Relaxed crystal structures

KAuPo2 (P4/mbm), relaxed in r2SCAN+rVV10:
{"group": "P4/mbm", "cell": {"a": 8.191, "c": 4.113}, "sites": [["K", "2a", 0, 0, 0], ["Au", "2d", 0, 0.5, 0], ["Po", "4h", 0.1598, 0.6598, 0.5]]}

NaAuTe2 (P4/mbm), relaxed in r2SCAN+rVV10:
{"group": "P4/mbm", "cell": {"a": 7.762, "c": 3.909}, "sites": [["Na", "2a", 0, 0, 0], ["Au", "2d", 0, 0.5, 0], ["Te", "4h", 0.1655, 0.6655, 0.5]]}

NaAuTe2 (C2/m), relaxed in r2SCAN+rVV10:
{"group": "C2/m", "cell": {"a": 9.809, "b": 4.068, "c": 6.637, "beta": 113.67}, "sites": [["Na", "2c", 0, 0, 0.5], ["Au", "2a", 0, 0, 0], ["Te", "4i", 0.6459, 0, 0.2596]]}

NaCuTe2 (I-4m2), relaxed in r2SCAN+rVV10:
{"group": "I-4m2", "cell": {"a": 4.389, "c": 10.994}, "sites": [["Na", "2a", 0, 0, 0], ["Cu", "2c", 0, 0.5, 0.25], ["Te", "4e", 0, 0, 0.3684]]}

KCuTe2 (P4/mbm), relaxed in r2SCAN+rVV10:
{"group": "P4/mbm", "cell": {"a": 8.021, "c": 3.847}, "sites": [["K", "2a", 0, 0, 0], ["Cu", "2d", 0, 0.5, 0], ["Te", "4h", 0.1448, 0.6448, 0.5]]}

NaAuTe2 (P21/c), relaxed in r2SCAN+rVV10:
{"group": "P2_1/c", "cell": {"a": 7.503, "b": 4.793, "c": 6.911, "beta": 105.94}, "sites": [["Na", "2d", 0.5, 0.5, 0], ["Au", "2a", 0, 0, 0], ["Te", "4e", 0.2062, 0.3822, 0.2446]]}

KAgTe2 (P4/mbm), relaxed in r2SCAN+rVV10:
{"group": "P4/mbm", "cell": {"a": 8.039, "c": 4.055}, "sites": [["K", "2a", 0, 0, 0], ["Ag", "2d", 0, 0.5, 0], ["Te", "4h", 0.1557, 0.6557, 0.5]]}
